Relaxed structures from a DFT study of BH2 adsorbed on Ru(0001) precovered with 11.8 F per nm²

They can include metastable forms and reference structures, such as a clean host or a free molecule. Learned potentials proposed many of the starting structures, and made any amorphous part.

A slab (BF12H2Ru64), relaxed in rev-vdW-DF2 with the first 32 atoms held:
79
Lattice="10.8425 0 0 -5.4212 9.3898 0 0 0 22.5" pbc="T T F"
Ru 0 1.565 6
Ru 2.711 1.565 6
Ru 5.421 1.565 6
Ru 8.132 1.565 6
Ru -1.355 3.912 6
Ru 1.355 3.912 6
Ru 4.066 3.912 6
Ru 6.777 3.912 6
Ru -2.711 6.26 6
Ru 0 6.26 6
Ru 2.711 6.26 6
Ru 5.421 6.26 6
Ru -4.066 8.607 6
Ru -1.355 8.607 6
Ru 1.355 8.607 6
Ru 4.066 8.607 6
Ru 1.355 0.783 8.138
Ru 4.066 0.783 8.138
Ru 6.777 0.783 8.138
Ru 9.487 0.783 8.138
Ru 0 3.13 8.138
Ru 2.711 3.13 8.138
Ru 5.421 3.13 8.138
Ru 8.132 3.13 8.138
Ru -1.355 5.477 8.138
Ru 1.355 5.477 8.138
Ru 4.066 5.477 8.138
Ru 6.777 5.477 8.138
Ru -2.711 7.825 8.138
Ru 0 7.825 8.138
Ru 2.711 7.825 8.138
Ru 5.421 7.825 8.138
Ru 4.054 3.919 10.244
Ru 6.795 3.922 10.246
Ru 0.004 1.564 10.315
Ru 2.719 1.569 10.273
Ru 5.426 1.555 10.262
Ru 8.129 1.572 10.27
Ru -1.351 3.918 10.276
Ru 1.352 3.918 10.281
Ru 0.002 6.246 10.292
Ru -2.713 6.257 10.292
Ru 2.72 6.259 10.293
Ru 5.425 6.255 10.261
Ru -4.064 8.609 10.268
Ru -1.349 8.61 10.258
Ru 1.355 8.609 10.259
Ru 4.066 8.611 10.274
Ru 1.453 0.727 12.35
Ru 9.411 0.752 12.335
Ru 2.712 3.145 12.334
Ru 5.418 3.122 12.281
Ru 8.127 3.138 12.334
Ru -0.012 3.239 12.333
Ru 4.103 5.426 12.329
Ru 6.748 5.431 12.331
Ru -2.695 7.828 12.322
Ru 2.69 7.82 12.335
Ru 5.423 7.813 12.331
Ru 0.001 7.875 12.31
Ru 4.011 0.779 12.364
Ru 6.849 0.772 12.365
Ru -1.34 5.485 12.413
Ru 1.385 5.514 12.37
F 0.036 1.561 13.752
B 5.44 1.667 13.81
F 2.748 0.224 13.988
F 8.108 0.187 13.977
H 5.421 2.991 14.029
F -0.059 4.641 13.959
F -2.071 6.684 13.952
F 2.052 6.676 13.975
F 2.527 3.092 14.225
F 8.304 3.072 14.227
F 4.14 5.355 14.208
F 6.707 5.353 14.209
F 5.421 7.968 14.218
F -0.008 8.095 14.197
H 5.433 1.133 14.882

A slab (BF12H2Ru64), relaxed in rev-vdW-DF2 with the first 32 atoms held:
79
Lattice="10.8425 0 0 -5.4212 9.3898 0 0 0 22.5" pbc="T T F"
Ru 0 1.565 6
Ru 2.711 1.565 6
Ru 5.421 1.565 6
Ru 8.132 1.565 6
Ru -1.355 3.912 6
Ru 1.355 3.912 6
Ru 4.066 3.912 6
Ru 6.777 3.912 6
Ru -2.711 6.26 6
Ru 0 6.26 6
Ru 2.711 6.26 6
Ru 5.421 6.26 6
Ru -4.066 8.607 6
Ru -1.355 8.607 6
Ru 1.355 8.607 6
Ru 4.066 8.607 6
Ru 1.355 0.783 8.138
Ru 4.066 0.783 8.138
Ru 6.777 0.783 8.138
Ru 9.487 0.783 8.138
Ru 0 3.13 8.138
Ru 2.711 3.13 8.138
Ru 5.421 3.13 8.138
Ru 8.132 3.13 8.138
Ru -1.355 5.477 8.138
Ru 1.355 5.477 8.138
Ru 4.066 5.477 8.138
Ru 6.777 5.477 8.138
Ru -2.711 7.825 8.138
Ru 0 7.825 8.138
Ru 2.711 7.825 8.138
Ru 5.421 7.825 8.138
Ru 0.002 1.562 10.313
Ru 2.721 1.578 10.287
Ru 5.425 1.56 10.254
Ru 8.124 1.578 10.283
Ru -1.352 3.904 10.295
Ru 1.355 3.904 10.296
Ru 4.062 3.925 10.258
Ru 6.787 3.926 10.258
Ru -2.725 6.261 10.293
Ru -0.001 6.263 10.267
Ru 2.728 6.265 10.292
Ru 5.423 6.265 10.303
Ru -4.063 8.609 10.296
Ru -1.337 8.614 10.275
Ru 1.337 8.613 10.274
Ru 4.067 8.61 10.294
Ru 1.4 0.789 12.342
Ru 9.444 0.793 12.336
Ru 5.424 3.122 12.287
Ru -1.334 5.503 12.318
Ru 1.337 5.504 12.31
Ru -2.663 7.836 12.314
Ru 0.002 7.813 12.331
Ru 2.664 7.836 12.318
Ru 5.427 7.829 12.35
Ru 4.019 0.752 12.38
Ru 6.832 0.751 12.38
Ru -0.001 3.15 12.36
Ru 2.735 3.178 12.367
Ru 8.118 3.174 12.377
Ru 4.055 5.407 12.385
Ru 6.796 5.411 12.391
B 5.427 1.625 13.814
F 0.005 0.02 13.895
F 1.447 2.383 13.915
F 9.386 2.384 13.925
F 0 4.699 13.921
F -1.362 7.039 13.933
F 4.066 6.971 13.883
F 6.748 6.952 13.896
F 1.336 7.065 13.934
F 2.978 0.155 14.037
F 7.867 0.164 14.04
H 5.43 2.959 14.025
F 3.283 4.372 14.052
F 7.572 4.374 14.055
H 5.423 1.135 14.908

A slab (BF12H2Ru64), relaxed in rev-vdW-DF2 with the first 32 atoms held:
79
Lattice="10.8425 0 0 -5.4212 9.3898 0 0 0 22.5" pbc="T T F"
Ru 0 1.565 6
Ru 2.711 1.565 6
Ru 5.421 1.565 6
Ru 8.132 1.565 6
Ru -1.355 3.912 6
Ru 1.355 3.912 6
Ru 4.066 3.912 6
Ru 6.777 3.912 6
Ru -2.711 6.26 6
Ru 0 6.26 6
Ru 2.711 6.26 6
Ru 5.421 6.26 6
Ru -4.066 8.607 6
Ru -1.355 8.607 6
Ru 1.355 8.607 6
Ru 4.066 8.607 6
Ru 1.355 0.783 8.138
Ru 4.066 0.783 8.138
Ru 6.777 0.783 8.138
Ru 9.487 0.783 8.138
Ru 0 3.13 8.138
Ru 2.711 3.13 8.138
Ru 5.421 3.13 8.138
Ru 8.132 3.13 8.138
Ru -1.355 5.477 8.138
Ru 1.355 5.477 8.138
Ru 4.066 5.477 8.138
Ru 6.777 5.477 8.138
Ru -2.711 7.825 8.138
Ru 0 7.825 8.138
Ru 2.711 7.825 8.138
Ru 5.421 7.825 8.138
Ru 0.011 1.573 10.258
Ru 2.703 1.568 10.258
Ru 5.414 1.563 10.267
Ru 8.136 1.565 10.26
Ru -1.341 3.919 10.261
Ru 1.362 3.905 10.268
Ru 4.057 3.92 10.265
Ru 6.777 3.912 10.277
Ru -2.716 6.258 10.277
Ru -0.001 6.274 10.259
Ru 2.729 6.271 10.258
Ru 5.428 6.255 10.275
Ru -4.062 8.602 10.267
Ru -1.342 8.602 10.315
Ru 1.36 8.602 10.278
Ru 4.068 8.601 10.316
Ru 1.319 0.768 12.311
Ru 6.784 0.828 12.32
Ru 9.489 0.89 12.317
Ru 5.411 3.145 12.307
Ru 8.144 3.168 12.315
Ru 6.801 5.441 12.345
Ru -1.31 5.505 12.326
Ru 1.373 5.453 12.28
Ru 4.068 5.474 12.341
Ru -2.788 7.8 12.338
Ru 5.538 7.76 12.338
Ru 4.018 0.864 12.352
Ru -0.059 3.103 12.368
Ru 2.757 3.067 12.39
Ru 0.132 7.786 12.389
Ru 2.614 7.79 12.376
F 4.091 8.535 13.723
B 1.344 3.967 13.813
F -1.335 8.527 13.755
F 3.365 1.949 14.028
F -1.139 2.258 13.983
F 7.616 4.346 13.966
H 1.423 5.264 14.035
F -4.059 7.166 13.975
F 1.387 7.627 14.065
F 1.135 0.587 14.196
F 6.874 0.876 14.209
F 5.468 3.198 14.185
F 4.129 5.639 14.236
F -1.144 5.805 14.21
H 1.265 3.414 14.874

A slab (BF12H2Ru64), relaxed in rev-vdW-DF2 with the first 32 atoms held:
79
Lattice="10.8425 0 0 -5.4212 9.3898 0 0 0 22.5" pbc="T T F"
Ru 0 1.565 6
Ru 2.711 1.565 6
Ru 5.421 1.565 6
Ru 8.132 1.565 6
Ru -1.355 3.912 6
Ru 1.355 3.912 6
Ru 4.066 3.912 6
Ru 6.777 3.912 6
Ru -2.711 6.26 6
Ru 0 6.26 6
Ru 2.711 6.26 6
Ru 5.421 6.26 6
Ru -4.066 8.607 6
Ru -1.355 8.607 6
Ru 1.355 8.607 6
Ru 4.066 8.607 6
Ru 1.355 0.783 8.138
Ru 4.066 0.783 8.138
Ru 6.777 0.783 8.138
Ru 9.487 0.783 8.138
Ru 0 3.13 8.138
Ru 2.711 3.13 8.138
Ru 5.421 3.13 8.138
Ru 8.132 3.13 8.138
Ru -1.355 5.477 8.138
Ru 1.355 5.477 8.138
Ru 4.066 5.477 8.138
Ru 6.777 5.477 8.138
Ru -2.711 7.825 8.138
Ru 0 7.825 8.138
Ru 2.711 7.825 8.138
Ru 5.421 7.825 8.138
Ru 0.016 1.561 10.256
Ru 2.697 1.562 10.253
Ru 5.425 1.561 10.29
Ru 8.132 1.558 10.293
Ru -1.339 3.92 10.279
Ru 1.357 3.913 10.277
Ru 4.051 3.919 10.278
Ru 6.776 3.905 10.274
Ru -2.696 6.263 10.265
Ru -0.005 6.278 10.278
Ru 2.715 6.281 10.278
Ru 5.412 6.262 10.262
Ru -4.064 8.603 10.277
Ru -1.342 8.608 10.306
Ru 1.357 8.606 10.318
Ru 4.054 8.609 10.31
Ru 1.358 0.729 12.311
Ru 5.418 3.189 12.331
Ru 8.137 3.185 12.324
Ru 1.355 5.44 12.315
Ru 4.09 5.449 12.332
Ru 6.771 5.517 12.277
Ru -2.721 7.802 12.315
Ru 5.433 7.796 12.319
Ru 4.024 0.839 12.367
Ru 6.779 0.824 12.357
Ru 9.53 0.839 12.367
Ru -0.051 3.054 12.362
Ru 2.767 3.053 12.364
Ru -1.381 5.449 12.351
Ru 0.01 7.76 12.395
Ru 2.705 7.756 12.406
B 1.361 3.909 13.805
F 5.294 0.092 13.886
F 8.254 0.102 13.892
F 6.764 2.417 13.905
F 6.779 6.976 13.921
F -1.366 7.065 13.93
F 4.088 7.106 13.937
F -0.825 2.115 14.03
F 3.538 2.123 14.034
F -2.251 4.489 14.001
F 4.977 4.513 13.998
F 1.36 7.386 14.021
H 1.366 5.191 14.07
F 1.361 0.501 14.207
H 1.351 3.33 14.854
